Relaxed structures from a DFT study of SiF4 adsorbed on α-cristobalite SiO2(101) with 2.4 OSiMe3 and 2.4 OH per nm²

They can include metastable forms and reference structures, such as a clean host or a free molecule. Learned potentials proposed many of the starting structures, and made any amorphous part.

A slab (C12F4H48O64Si37), relaxed in r2SCAN+rVV10 with the first 40 atoms held:
165
Lattice="12.8567 0 0 -2.0524 12.6918 0 0 0 29" pbc="T T F"
H 7.08 2.814 5
H 3.353 5.987 5
H -0.375 9.16 5
H 8.755 12.333 5
H 1.73 0.184 5.474
H 10.859 3.357 5.474
H 7.132 6.53 5.474
H 3.405 9.703 5.474
O 5.86 1.102 6.332
O 2.133 4.275 6.332
O 11.262 7.448 6.332
O 7.535 10.621 6.332
Si 6.589 2.542 6.355
Si 2.862 5.715 6.355
Si -0.866 8.888 6.355
Si 8.264 12.061 6.355
Si 2.254 0.294 6.843
O 9.267 0.518 6.773
Si 11.383 3.467 6.843
O 5.539 3.691 6.773
Si 7.656 6.64 6.843
O 1.812 6.864 6.773
Si 3.929 9.813 6.843
O 10.941 10.037 6.773
O 0 2.816 6.898
O 9.129 5.989 6.898
O 5.402 9.162 6.898
O 1.675 12.335 6.898
Si 5.232 0.017 7.345
O 2.383 1.84 7.29
Si 1.505 3.19 7.345
O 11.512 5.013 7.29
Si 10.634 6.363 7.345
O 7.785 8.186 7.29
Si 6.907 9.536 7.345
O 4.058 11.358 7.29
O 7.806 2.577 7.414
O 4.078 5.75 7.414
O 0.351 8.923 7.414
O 9.48 12.096 7.414
Si 9.104 1.721 7.836
Si 5.378 4.892 7.844
Si 1.649 8.068 7.837
O 10.41 2.671 7.866
O 6.681 5.846 7.865
O 2.956 9.016 7.865
Si 10.778 11.235 7.851
O -0.776 12.194 7.866
O 5.274 0.644 8.834
O 10.66 7.012 8.825
O 6.947 10.16 8.841
O 1.501 3.782 8.862
O 8.894 1.113 9.311
O 5.195 4.292 9.33
O 1.436 7.472 9.317
O 10.598 10.628 9.336
O 9.7 5.032 10.219
O 5.923 8.207 10.236
O 2.157 11.405 10.238
Si 4.869 0.186 10.328
Si 10.287 6.536 10.321
Si 6.546 9.695 10.335
O 0.536 1.88 10.394
Si 1.161 3.371 10.392
O 11.13 0.568 10.63
O 3.673 6.921 10.614
Si 9.626 1.136 10.746
O 7.429 3.783 10.681
Si 2.18 7.515 10.747
Si 5.912 4.32 10.778
O -0.07 10.084 10.755
Si -1.588 10.629 10.808
O 3.771 1.201 10.933
O 9.154 7.494 10.96
O 5.433 10.688 10.959
O 0.073 4.37 11.059
Si 8.923 4.048 11.245
O 11.603 6.618 11.244
Si 5.134 7.214 11.241
O 6.17 0.227 11.278
Si 12.57 0.839 11.316
O 9.709 2.64 11.338
O 2.492 3.448 11.301
O 2.265 9.021 11.335
O 7.825 9.733 11.314
Si 1.427 10.404 11.285
O 5.947 5.826 11.377
O -1.538 12.134 11.411
O 8.776 0.2 11.736
O 5.079 3.364 11.766
O 1.343 6.593 11.76
O 10.402 9.674 11.773
Si 5.351 12.043 11.844
Si 3.7 2.525 11.857
Si -0.039 5.765 11.879
Si 9.032 8.824 11.887
O 8.944 4.651 12.748
O 5.048 7.828 12.74
O 1.461 11.003 12.79
O 12.423 1.361 12.854
H 8.493 5.484 12.913
H 4.662 8.702 12.854
H 12.044 2.233 13.004
H 0.977 11.81 12.991
O 3.458 2.084 13.381
O -0.296 5.523 13.446
O 8.749 8.386 13.399
H -0.023 8.63 13.411
O 5.139 11.681 13.393
H 7.66 2.095 13.628
H 5.956 1.749 13.928
H 11.167 8.323 13.905
H 4.02 5.094 14.066
F 10.047 11.314 14.15
C -0.653 8.269 14.23
H 1.114 3.919 14.305
H 6.916 6.005 14.265
H 6.348 9.845 14.341
F -0.536 12.518 14.325
H 9.822 0.279 14.416
C 6.957 1.675 14.354
H 2.297 6.982 14.398
H 5.377 4.113 14.619
Si -0.115 6.565 14.743
Si 3.277 2.85 14.85
C 4.34 4.38 14.83
Si 5.364 12.609 14.764
Si 8.056 8.112 14.881
H 0.888 2.315 14.985
H 8.482 5.627 15.023
C 7.63 6.307 15.038
C 1.477 3.227 15.064
H 5.617 8.43 15.093
H -0.519 8.964 15.064
C 6.487 9.088 15.112
Si -1.828 12.075 15.088
H 7.001 2.311 15.242
C 7.163 12.601 15.247
C 1.67 6.715 15.252
H 7.536 11.614 15.521
H 2.078 5.812 15.702
H 3.233 11.818 15.705
F 12.378 0.603 15.758
H 4.316 4.899 15.791
H 10.655 5.784 15.816
H 1.278 3.664 16.045
H 7.118 6.164 15.994
H 1.758 7.523 15.985
H 9.38 0.58 16.095
H 3.329 0.72 16.116
C 11.707 5.835 16.105
H 10.24 8.188 16.113
H 6.51 9.594 16.079
C 4.267 11.845 16.055
H 4.891 1.532 16.211
C 3.815 1.695 16.203
C 9.246 8.618 16.218
F -1.371 11.115 16.237
H 12.037 4.817 16.325
H 9.351 9.703 16.258
H 4.574 10.817 16.255
H 11.777 6.419 17.025
H 4.291 12.395 16.999
H 3.535 2.118 17.172
H 8.842 8.297 17.183

A slab (C12F4H48O64Si37), relaxed in r2SCAN+rVV10 with the first 40 atoms held:
165
Lattice="12.8567 0 0 -2.0524 12.6918 0 0 0 29" pbc="T T F"
H 7.08 2.814 5
H 3.353 5.987 5
H -0.375 9.16 5
H 8.755 12.333 5
H 1.73 0.184 5.474
H 10.859 3.357 5.474
H 7.132 6.53 5.474
H 3.405 9.703 5.474
O 5.86 1.102 6.332
O 2.133 4.275 6.332
O 11.262 7.448 6.332
O 7.535 10.621 6.332
Si 6.589 2.542 6.355
Si 2.862 5.715 6.355
Si -0.866 8.888 6.355
Si 8.264 12.061 6.355
Si 2.254 0.294 6.843
O 9.267 0.518 6.773
Si 11.383 3.467 6.843
O 5.539 3.691 6.773
Si 7.656 6.64 6.843
O 1.812 6.864 6.773
Si 3.929 9.813 6.843
O 10.941 10.037 6.773
O 0 2.816 6.898
O 9.129 5.989 6.898
O 5.402 9.162 6.898
O 1.675 12.335 6.898
Si 5.232 0.017 7.345
O 2.383 1.84 7.29
Si 1.505 3.19 7.345
O 11.512 5.013 7.29
Si 10.634 6.363 7.345
O 7.785 8.186 7.29
Si 6.907 9.536 7.345
O 4.058 11.358 7.29
O 7.806 2.577 7.414
O 4.078 5.75 7.414
O 0.351 8.923 7.414
O 9.48 12.096 7.414
Si 9.104 1.721 7.836
Si 5.378 4.892 7.844
Si 1.649 8.068 7.838
O 10.41 2.671 7.866
O 6.681 5.846 7.865
O 2.956 9.016 7.865
Si 10.779 11.235 7.851
O -0.776 12.194 7.866
O 5.274 0.643 8.834
O 10.662 7.012 8.825
O 6.946 10.159 8.841
O 1.503 3.782 8.861
O 8.896 1.113 9.311
O 5.195 4.291 9.329
O 1.437 7.472 9.317
O 10.598 10.628 9.336
O 9.695 5.034 10.219
O 5.919 8.209 10.236
O 2.153 11.407 10.238
Si 4.867 0.187 10.327
Si 10.285 6.537 10.32
Si 6.543 9.696 10.336
O 0.535 1.882 10.395
Si 1.16 3.372 10.391
O 11.13 0.568 10.634
O 3.671 6.919 10.62
Si 9.626 1.138 10.746
O 7.428 3.781 10.682
Si 2.179 7.516 10.748
Si 5.912 4.321 10.778
O -0.071 10.081 10.756
Si -1.589 10.629 10.808
O 3.77 1.205 10.93
O 9.152 7.498 10.955
O 5.431 10.69 10.96
O 0.073 4.373 11.053
Si 8.921 4.048 11.245
O 11.599 6.619 11.247
Si 5.133 7.214 11.242
O 6.167 0.228 11.28
Si 12.571 0.839 11.317
O 9.71 2.642 11.338
O 2.49 3.45 11.303
O 2.267 9.023 11.332
O 7.822 9.734 11.315
Si 1.426 10.404 11.286
O 5.949 5.827 11.375
O -1.536 12.135 11.409
O 8.774 0.203 11.736
O 5.077 3.366 11.767
O 1.338 6.597 11.762
O 10.399 9.676 11.772
Si 5.349 12.045 11.845
Si 3.699 2.527 11.857
Si -0.042 5.765 11.878
Si 9.03 8.825 11.885
O 8.941 4.652 12.748
O 5.051 7.827 12.742
O 1.46 11.001 12.79
O 12.428 1.36 12.856
H 8.49 5.485 12.912
H 4.661 8.699 12.857
H 12.048 2.23 13.009
H 0.977 11.809 12.992
O 3.458 2.082 13.38
O -0.297 5.516 13.444
O 8.748 8.381 13.396
H -0.028 8.625 13.426
O 5.14 11.686 13.395
H 7.663 2.102 13.624
H 5.961 1.754 13.933
H 11.159 8.312 13.903
H 4.019 5.089 14.071
F 10.051 11.315 14.147
C -0.664 8.259 14.237
H 1.117 3.918 14.309
H 6.897 6.014 14.256
H 6.357 9.854 14.336
F -0.531 12.518 14.326
H 9.831 0.29 14.398
C 6.965 1.681 14.353
H 2.286 6.975 14.415
H 5.378 4.108 14.62
Si -0.126 6.553 14.746
Si 3.278 2.843 14.85
C 4.341 4.374 14.833
Si 5.375 12.616 14.763
Si 8.053 8.111 14.877
H 0.889 2.309 14.978
H 8.458 5.621 15.016
C 7.612 6.309 15.03
C 1.478 3.22 15.065
H 5.618 8.451 15.1
H -0.54 8.949 15.076
C 6.494 9.101 15.11
Si -1.825 12.078 15.086
H 7.012 2.318 15.241
C 7.178 12.611 15.233
C 1.656 6.704 15.266
H 7.553 11.624 15.504
H 2.064 5.8 15.714
H 3.254 11.826 15.725
F 12.38 0.608 15.752
H 4.317 4.891 15.796
H 10.639 5.758 15.799
H 1.278 3.652 16.048
H 7.097 6.169 15.986
H 1.739 7.51 16.001
H 9.399 0.59 16.08
H 3.331 0.71 16.109
C 11.689 5.811 16.096
H 10.233 8.153 16.117
H 6.526 9.613 16.074
C 4.29 11.855 16.065
H 4.892 1.523 16.206
C 3.816 1.685 16.2
C 9.247 8.602 16.215
H 9.374 9.685 16.248
F -1.372 11.12 16.238
H 12.021 4.793 16.309
H 4.6 10.829 16.266
H 11.749 6.387 17.022
H 4.323 12.41 17.006
H 3.536 2.103 17.171
H 8.834 8.296 17.181

A slab (C12F4H48O64Si37), relaxed in r2SCAN+rVV10 with the first 40 atoms held:
165
Lattice="12.8567 0 0 -2.0524 12.6918 0 0 0 29" pbc="T T F"
H 7.08 2.814 5
H 3.353 5.987 5
H -0.375 9.16 5
H 8.755 12.333 5
H 1.73 0.184 5.474
H 10.859 3.357 5.474
H 7.132 6.53 5.474
H 3.405 9.703 5.474
O 5.86 1.102 6.332
O 2.133 4.275 6.332
O 11.262 7.448 6.332
O 7.535 10.621 6.332
Si 6.589 2.542 6.355
Si 2.862 5.715 6.355
Si -0.866 8.888 6.355
Si 8.264 12.061 6.355
Si 2.254 0.294 6.843
O 9.267 0.518 6.773
Si 11.383 3.467 6.843
O 5.539 3.691 6.773
Si 7.656 6.64 6.843
O 1.812 6.864 6.773
Si 3.929 9.813 6.843
O 10.941 10.037 6.773
O 0 2.816 6.898
O 9.129 5.989 6.898
O 5.402 9.162 6.898
O 1.675 12.335 6.898
Si 5.232 0.017 7.345
O 2.383 1.84 7.29
Si 1.505 3.19 7.345
O 11.512 5.013 7.29
Si 10.634 6.363 7.345
O 7.785 8.186 7.29
Si 6.907 9.536 7.345
O 4.058 11.358 7.29
O 7.806 2.577 7.414
O 4.078 5.75 7.414
O 0.351 8.923 7.414
O 9.48 12.096 7.414
Si 9.104 1.721 7.836
Si 5.378 4.892 7.845
Si 1.649 8.068 7.837
O 10.41 2.671 7.866
O 6.681 5.846 7.865
O 2.956 9.016 7.865
Si 10.779 11.235 7.851
O -0.776 12.193 7.866
O 5.274 0.643 8.834
O 10.661 7.011 8.825
O 6.947 10.159 8.841
O 1.502 3.781 8.862
O 8.894 1.113 9.311
O 5.195 4.291 9.33
O 1.436 7.472 9.317
O 10.598 10.628 9.336
O 9.692 5.034 10.219
O 5.916 8.21 10.235
O 2.149 11.408 10.238
Si 4.864 0.187 10.327
Si 10.282 6.537 10.32
Si 6.541 9.696 10.335
O 0.531 1.882 10.395
Si 1.157 3.372 10.391
O 11.127 0.567 10.635
O 3.669 6.918 10.62
Si 9.623 1.137 10.747
O 7.425 3.78 10.685
Si 2.177 7.515 10.748
Si 5.91 4.321 10.779
O -0.073 10.08 10.759
Si -1.591 10.629 10.809
O 3.768 1.206 10.928
O 9.149 7.498 10.955
O 5.429 10.692 10.955
O 0.07 4.374 11.052
Si 8.919 4.048 11.246
O 11.595 6.618 11.248
Si 5.131 7.214 11.242
O 6.163 0.227 11.281
Si 12.568 0.839 11.318
O 9.708 2.642 11.338
O 2.486 3.45 11.304
O 2.265 9.023 11.332
O 7.818 9.733 11.317
Si 1.424 10.404 11.286
O 5.948 5.828 11.375
O -1.538 12.135 11.409
O 8.77 0.204 11.737
O 5.074 3.368 11.769
O 1.335 6.598 11.762
O 10.395 9.677 11.773
Si 5.346 12.044 11.844
Si 3.696 2.527 11.857
Si -0.044 5.765 11.878
Si 9.027 8.825 11.886
O 8.941 4.652 12.749
O 5.048 7.828 12.741
O 1.46 11.001 12.791
O 12.424 1.36 12.856
H 8.492 5.486 12.912
H 4.657 8.7 12.855
H 12.044 2.231 13.008
H 0.978 11.809 12.993
O 3.454 2.08 13.38
O -0.299 5.515 13.444
O 8.745 8.379 13.397
H -0.029 8.624 13.425
O 5.137 11.678 13.393
H 7.654 2.091 13.636
H 5.951 1.742 13.937
H 11.158 8.312 13.905
H 4.021 5.084 14.082
C -0.663 8.258 14.237
F 10.047 11.311 14.15
H 1.115 3.916 14.309
H 6.901 6.005 14.262
H 6.35 9.847 14.341
F -0.536 12.516 14.322
H 9.82 0.275 14.416
C 6.953 1.668 14.361
H 2.287 6.972 14.412
H 5.377 4.098 14.631
Si -0.126 6.552 14.746
C 4.34 4.365 14.842
Si 5.362 12.602 14.766
Si 3.274 2.837 14.852
Si 8.051 8.107 14.878
H 0.883 2.308 14.978
H 8.466 5.619 15.019
C 7.617 6.304 15.035
C 1.474 3.218 15.065
H 5.615 8.436 15.095
H -0.538 8.949 15.075
C 6.488 9.089 15.112
Si -1.827 12.074 15.086
C 7.162 12.597 15.248
H 6.996 2.302 15.251
C 1.657 6.702 15.264
H 7.536 11.611 15.523
H 2.064 5.797 15.712
H 3.233 11.808 15.708
F 12.378 0.604 15.753
H 4.315 4.879 15.807
H 10.639 5.763 15.803
H 1.274 3.65 16.048
H 7.106 6.164 15.992
H 1.741 7.507 15.999
H 9.378 0.577 16.095
H 3.32 0.699 16.103
C 11.69 5.812 16.097
H 10.234 8.163 16.115
H 6.514 9.596 16.079
C 4.267 11.833 16.056
H 4.881 1.509 16.211
C 3.805 1.672 16.2
C 9.245 8.606 16.216
H 9.364 9.69 16.25
H 4.574 10.804 16.25
F -1.369 11.117 16.237
H 12.019 4.792 16.309
H 11.755 6.387 17.023
H 4.294 12.378 17.002
H 3.52 2.088 17.171
H 8.835 8.296 17.182

A slab (C12F4H48O64Si37), relaxed in r2SCAN+rVV10 with the first 40 atoms held:
165
Lattice="12.8567 0 0 -2.0524 12.6918 0 0 0 29" pbc="T T F"
H 7.08 2.814 5
H 3.353 5.987 5
H -0.375 9.16 5
H 8.755 12.333 5
H 1.73 0.184 5.474
H 10.859 3.357 5.474
H 7.132 6.53 5.474
H 3.405 9.703 5.474
O 5.86 1.102 6.332
O 2.133 4.275 6.332
O 11.262 7.448 6.332
O 7.535 10.621 6.332
Si 6.589 2.542 6.355
Si 2.862 5.715 6.355
Si -0.866 8.888 6.355
Si 8.264 12.061 6.355
Si 2.254 0.294 6.843
O 9.267 0.518 6.773
Si 11.383 3.467 6.843
O 5.539 3.691 6.773
Si 7.656 6.64 6.843
O 1.812 6.864 6.773
Si 3.929 9.813 6.843
O 10.941 10.037 6.773
O 0 2.816 6.898
O 9.129 5.989 6.898
O 5.402 9.162 6.898
O 1.675 12.335 6.898
Si 5.232 0.017 7.345
O 2.383 1.84 7.29
Si 1.505 3.19 7.345
O 11.512 5.013 7.29
Si 10.634 6.363 7.345
O 7.785 8.186 7.29
Si 6.907 9.536 7.345
O 4.058 11.358 7.29
O 7.806 2.577 7.414
O 4.078 5.75 7.414
O 0.351 8.923 7.414
O 9.48 12.096 7.414
Si 9.104 1.723 7.839
Si 5.376 4.892 7.846
Si 1.647 8.067 7.841
Si 10.779 11.236 7.85
O 10.412 2.67 7.865
O 6.682 5.845 7.865
O 2.956 9.015 7.866
O -0.773 12.19 7.865
O 5.258 0.634 8.839
O 1.545 3.799 8.846
O 10.686 6.988 8.836
O 6.922 10.154 8.845
O 8.886 1.143 9.326
O 5.183 4.292 9.33
O 1.424 7.48 9.325
O 10.589 10.638 9.338
O 9.674 5.02 10.227
Si 4.889 0.17 10.341
O 0.57 1.838 10.284
Si 1.173 3.335 10.348
Si 10.298 6.508 10.326
O 5.923 8.205 10.276
Si 6.546 9.693 10.348
O 2.213 11.371 10.282
O 11.132 0.621 10.605
O 3.657 6.933 10.616
O 7.4 3.782 10.696
O -0.066 10.12 10.727
Si 9.625 1.166 10.759
Si 5.882 4.316 10.786
Si 2.154 7.494 10.763
Si -1.587 10.652 10.805
O 9.175 7.491 10.942
O 3.776 1.154 10.973
O 0.056 4.322 10.973
O 5.451 10.684 11.007
O 6.21 0.246 11.263
Si 12.583 0.871 11.275
O 2.469 3.403 11.306
Si 8.882 4.066 11.274
O 11.592 6.554 11.287
Si 5.11 7.213 11.268
O 7.857 9.743 11.284
Si 1.421 10.395 11.306
O 9.666 2.657 11.395
O 5.912 5.818 11.394
O 2.212 8.987 11.391
O -1.56 12.15 11.42
O 8.813 0.19 11.744
O 5.048 3.345 11.761
O 1.331 6.532 11.755
O 10.424 9.68 11.774
Si 3.68 2.494 11.874
Si -0.034 5.674 11.86
Si 9.055 8.823 11.855
Si 5.376 12.06 11.86
O 12.469 1.488 12.769
O 8.871 4.727 12.758
O 5.001 7.817 12.767
O 1.408 11.001 12.812
H 12.078 2.36 12.872
H 8.495 5.608 12.853
H 4.58 8.674 12.883
H 0.974 11.847 12.963
O 3.429 2.069 13.406
O -0.248 5.284 13.402
O 8.751 8.353 13.364
O 5.142 11.746 13.416
H 7.693 2.054 13.484
H 5.945 1.976 13.715
H 3.161 5.193 13.698
H 11.106 7.997 13.679
H -0.012 8.309 13.686
H 8.91 11.401 13.988
H 4.779 4.633 14.131
C 6.904 1.797 14.197
C -0.847 7.918 14.276
H 6.141 9.882 14.369
H 0.695 3.387 14.47
C 3.74 4.677 14.47
H 10.394 10.585 14.469
C 9.349 10.746 14.745
Si 7.135 0.038 14.764
Si 3.119 2.95 14.795
Si -0.47 6.171 14.798
Si 8.465 9.107 14.83
H 1.007 1.747 15.035
H 7.005 2.495 15.031
H 6.195 8.217 14.952
H 9.559 0.37 15.106
H 10.122 5.234 15.136
H -0.961 8.567 15.145
C 6.628 9.212 15.076
C 1.303 2.792 15.151
H 2.755 12.128 15.2
H 1.87 6.791 15.307
F 0.118 11.865 15.337
H 3.713 5.294 15.369
C 8.73 0.009 15.718
C 11.051 5.256 15.709
H 9.328 11.279 15.697
H 11.377 4.221 15.844
C 1.066 6.278 15.839
C 3.687 12.015 15.761
H 3.865 10.947 15.904
H 5.097 2.205 16.139
H 6.396 9.554 16.088
F 1.336 9.719 16.067
H 6.942 11.72 16.108
H 1.072 3.096 16.174
H 1.437 5.317 16.188
H 8.659 7.06 16.2
C 9.102 8.058 16.226
C 4.016 2.238 16.26
H 10.183 7.95 16.25
H 3.666 1.236 16.506
Si 0.387 10.871 16.51
H 8.631 0.692 16.567
H 10.845 5.673 16.696
H 0.826 6.883 16.72
H 3.57 12.482 16.739
F -0.973 10.256 16.977
H 3.798 2.877 17.122
H 8.795 8.525 17.167
F 1.012 11.647 17.712

A slab (C12F4H48O64Si37), relaxed in r2SCAN+rVV10 with the first 40 atoms held:
165
Lattice="12.8567 0 0 -2.0524 12.6918 0 0 0 29" pbc="T T F"
H 7.08 2.814 5
H 3.353 5.987 5
H -0.375 9.16 5
H 8.755 12.333 5
H 1.73 0.184 5.474
H 10.859 3.357 5.474
H 7.132 6.53 5.474
H 3.405 9.703 5.474
O 5.86 1.102 6.332
O 2.133 4.275 6.332
O 11.262 7.448 6.332
O 7.535 10.621 6.332
Si 6.589 2.542 6.355
Si 2.862 5.715 6.355
Si -0.866 8.888 6.355
Si 8.264 12.061 6.355
Si 2.254 0.294 6.843
O 9.267 0.518 6.773
Si 11.383 3.467 6.843
O 5.539 3.691 6.773
Si 7.656 6.64 6.843
O 1.812 6.864 6.773
Si 3.929 9.813 6.843
O 10.941 10.037 6.773
O 0 2.816 6.898
O 9.129 5.989 6.898
O 5.402 9.162 6.898
O 1.675 12.335 6.898
Si 5.232 0.017 7.345
O 2.383 1.84 7.29
Si 1.505 3.19 7.345
O 11.512 5.013 7.29
Si 10.634 6.363 7.345
O 7.785 8.186 7.29
Si 6.907 9.536 7.345
O 4.058 11.358 7.29
O 7.806 2.577 7.414
O 4.078 5.75 7.414
O 0.351 8.923 7.414
O 9.48 12.096 7.414
Si 9.103 1.722 7.836
Si 5.377 4.892 7.848
Si 1.647 8.068 7.84
O 10.411 2.669 7.867
O 6.681 5.846 7.866
O 2.957 9.014 7.866
Si 10.778 11.235 7.852
O -0.773 12.19 7.865
O 5.279 0.642 8.83
O 1.546 3.808 8.844
O 10.681 6.995 8.831
O 6.932 10.141 8.855
O 8.871 1.122 9.311
O 5.186 4.298 9.337
O 1.414 7.492 9.326
O 10.585 10.643 9.342
O 0.458 1.901 10.249
O 9.576 5.083 10.217
O 2.116 11.419 10.243
Si 4.824 0.204 10.31
Si 1.108 3.379 10.34
Si 10.234 6.558 10.319
O 5.842 8.244 10.281
Si 6.499 9.718 10.355
O 11.077 0.572 10.655
O 3.601 6.933 10.676
Si 9.586 1.172 10.754
O 7.356 3.777 10.781
Si 5.845 4.338 10.812
Si 2.108 7.532 10.78
O -0.114 10.113 10.794
Si -1.623 10.684 10.824
O 3.714 1.239 10.852
O 0.006 4.407 10.922
O 9.129 7.592 10.879
O 5.399 10.748 10.951
O 6.096 0.266 11.298
Si 12.539 0.903 11.263
O 9.686 2.686 11.316
O 2.371 3.419 11.347
Si 8.868 4.078 11.273
O 11.502 6.597 11.312
Si 5.066 7.238 11.284
Si 1.385 10.435 11.309
O 5.889 5.852 11.393
O 2.2 9.038 11.377
O 7.755 9.754 11.368
O -1.556 12.205 11.385
O 8.708 0.269 11.752
Si 3.615 2.513 11.844
O 4.963 3.405 11.786
O 1.243 6.615 11.776
O 10.342 9.767 11.806
Si 5.296 12.096 11.84
Si -0.106 5.726 11.857
Si 9.005 8.86 11.881
O 12.466 1.529 12.755
O 8.949 4.676 12.776
O 4.989 7.842 12.79
O 1.428 11.072 12.801
H 12.037 2.378 12.897
H 4.499 8.659 12.922
H 1.146 11.984 12.925
H 8.435 5.46 12.99
O 3.402 1.953 13.334
O -0.314 5.304 13.389
O 8.788 8.332 13.378
O 5.068 11.755 13.401
H 7.831 2.165 13.682
H -0.083 8.374 13.719
H 6.105 1.887 13.929
H 6.632 6.162 13.909
H 11.059 8.025 13.953
H 9.11 11.641 13.951
H 10.819 12.075 14.009
H 6.306 9.742 14.071
H 3.768 4.911 14.23
C 7.092 1.759 14.377
H 0.903 3.488 14.443
C -0.813 7.938 14.409
C 10.011 11.6 14.565
H 5.186 3.997 14.74
H 10.281 10.555 14.724
Si 5.413 12.674 14.725
Si -0.327 6.186 14.81
C 7.217 6.372 14.807
H 2.094 6.674 14.824
Si 7.981 8.073 14.808
H 0.869 1.805 14.944
Si 3.174 2.58 14.867
F 7.002 12.593 14.941
C 4.13 4.176 14.954
H 7.945 5.573 14.966
C 6.695 9.386 15.023
C 1.351 2.766 15.127
H 7.138 2.361 15.288
H -0.803 8.552 15.314
H 10.358 5.214 15.478
C 1.377 6.279 15.55
H 6.513 6.321 15.642
H 5.853 9 15.604
H 7.116 10.238 15.557
H 3.408 0.347 15.897
H 4.063 4.633 15.944
H 1.749 5.322 15.909
C 11.359 5.255 15.914
F 11.318 1.266 15.998
H 11.706 4.224 16.019
H 3.561 11.685 16.005
C 3.819 1.342 16.089
H 4.905 1.274 16.076
Si 9.756 12.466 16.147
H 1.118 3.063 16.152
H 9.947 7.428 16.207
C 9.155 8.173 16.247
C 4.603 11.935 16.207
H 1.357 6.97 16.398
H 9.61 9.158 16.351
H 5.121 11.023 16.502
H 11.285 5.687 16.914
F -1.739 12.543 16.956
H 3.515 1.625 17.099
F 8.737 11.723 17.099
H 4.629 12.624 17.053
H 8.577 7.993 17.159

A slab (C12F4H48O64Si37), relaxed in r2SCAN+rVV10 with the first 40 atoms held:
165
Lattice="12.8567 0 0 -2.0524 12.6918 0 0 0 29" pbc="T T F"
H 7.08 2.814 5
H 3.353 5.987 5
H -0.375 9.16 5
H 8.755 12.333 5
H 1.73 0.184 5.474
H 10.859 3.357 5.474
H 7.132 6.53 5.474
H 3.405 9.703 5.474
O 5.86 1.102 6.332
O 2.133 4.275 6.332
O 11.262 7.448 6.332
O 7.535 10.621 6.332
Si 6.589 2.542 6.355
Si 2.862 5.715 6.355
Si -0.866 8.888 6.355
Si 8.264 12.061 6.355
Si 2.254 0.294 6.843
O 9.267 0.518 6.773
Si 11.383 3.467 6.843
O 5.539 3.691 6.773
Si 7.656 6.64 6.843
O 1.812 6.864 6.773
Si 3.929 9.813 6.843
O 10.941 10.037 6.773
O 0 2.816 6.898
O 9.129 5.989 6.898
O 5.402 9.162 6.898
O 1.675 12.335 6.898
Si 5.232 0.017 7.345
O 2.383 1.84 7.29
Si 1.505 3.19 7.345
O 11.512 5.013 7.29
Si 10.634 6.363 7.345
O 7.785 8.186 7.29
Si 6.907 9.536 7.345
O 4.058 11.358 7.29
O 7.806 2.577 7.414
O 4.078 5.75 7.414
O 0.351 8.923 7.414
O 9.48 12.096 7.414
Si 9.102 1.719 7.847
Si 1.65 8.072 7.832
O 10.411 2.668 7.867
Si 5.376 4.891 7.853
O 6.682 5.842 7.865
O 2.956 9.02 7.865
Si 10.776 11.237 7.85
O -0.774 12.19 7.866
O 5.28 0.645 8.832
O 10.718 6.962 8.841
O 6.959 10.161 8.835
O 1.496 3.792 8.854
O 8.877 1.138 9.333
O 1.428 7.49 9.31
O 10.561 10.648 9.338
O 5.163 4.324 9.352
O 5.735 8.32 10.227
O 1.943 11.537 10.225
Si 4.744 0.277 10.307
O 9.447 5.151 10.252
Si 10.16 6.602 10.309
Si 6.433 9.776 10.309
O 0.333 1.992 10.375
Si 1.005 3.46 10.357
O 9.072 7.725 10.704
O 10.984 0.582 10.809
Si 9.503 1.221 10.82
O 3.684 1.401 10.779
Si 5.785 4.414 10.845
O 3.548 6.957 10.789
Si 2.074 7.605 10.779
Si -1.686 10.724 10.834
O 5.338 10.861 10.789
O 7.27 3.794 10.856
O -0.062 4.551 10.888
O -0.193 10.109 10.851
Si 8.78 4.137 11.329
Si 5.039 7.322 11.299
O 2.201 9.138 11.29
Si 1.315 10.489 11.29
O 5.96 0.272 11.366
Si 12.459 0.936 11.364
O 9.595 2.745 11.353
O 2.26 3.515 11.378
O 5.872 5.941 11.376
O 11.337 6.631 11.415
O 7.641 9.802 11.379
O -1.585 12.253 11.359
O 8.56 0.356 11.802
Si 3.531 2.625 11.819
O 4.85 3.549 11.842
O 1.106 6.787 11.756
Si 8.921 8.904 11.801
O 10.232 9.856 11.82
Si 5.199 12.099 11.82
Si -0.19 5.829 11.877
O 8.843 4.761 12.826
O 5.045 7.978 12.782
O 1.397 11.098 12.796
O 12.303 1.494 12.869
H 8.631 5.693 12.948
H 4.763 8.892 12.893
H 0.882 11.89 12.977
O 8.702 8.203 13.226
O 3.274 2.01 13.29
H 0.021 2.166 13.254
O 5.007 11.521 13.31
O -0.245 5.438 13.439
H 7.231 1.882 13.829
H 2.639 5.075 13.923
H 2.897 6.814 13.901
H 0.826 8.617 13.911
H 5.526 1.498 14.034
H -0.868 8.191 14.124
H -0.799 12.585 14.401
C 6.51 1.391 14.491
F 1.171 2.876 14.502
C 2.427 6.004 14.459
C 0.133 8.062 14.546
Si 2.51 1.99 14.731
H 9.897 2.519 14.73
H 11.368 3.485 14.682
Si 0.584 6.25 14.656
H 9.245 10.829 14.726
H 6.368 9.419 14.808
Si 4.938 12.306 14.782
H 7.361 12.681 14.835
Si 8.634 8.439 14.869
H 10.671 9.839 15.022
C 1.977 0.273 15.128
H 10.297 6.634 15.124
H 6.296 7.696 15.141
H 2.78 11.211 15.209
H 0.78 12.287 15.172
C 10.638 3.027 15.349
C 9.617 9.962 15.278
H 6.511 1.947 15.432
H 2.916 5.947 15.435
C 6.849 8.61 15.361
H 8.675 6.045 15.482
H 0.138 8.535 15.532
C 9.355 6.892 15.612
C 6.628 12.302 15.552
H 4.017 3.69 15.683
C 3.692 11.364 15.79
F 11.764 0.463 15.865
H 10.133 3.829 15.89
H 6.962 11.316 15.875
H 1.488 0.245 16.104
C 3.498 2.805 16.053
H 4.081 10.377 16.053
C 0.052 5.55 16.292
H 9.556 10.209 16.34
H 8.695 0.264 16.428
H 0.363 4.512 16.402
H 6.754 8.823 16.43
Si 11.4 1.854 16.515
H 4.244 2.115 16.452
H 11.832 5.606 16.453
H 9.545 7.006 16.682
H 3.436 11.878 16.719
H 2.842 3.103 16.875
H 0.534 6.125 17.089
F -0.099 2.361 17.159
F 10.447 1.55 17.74
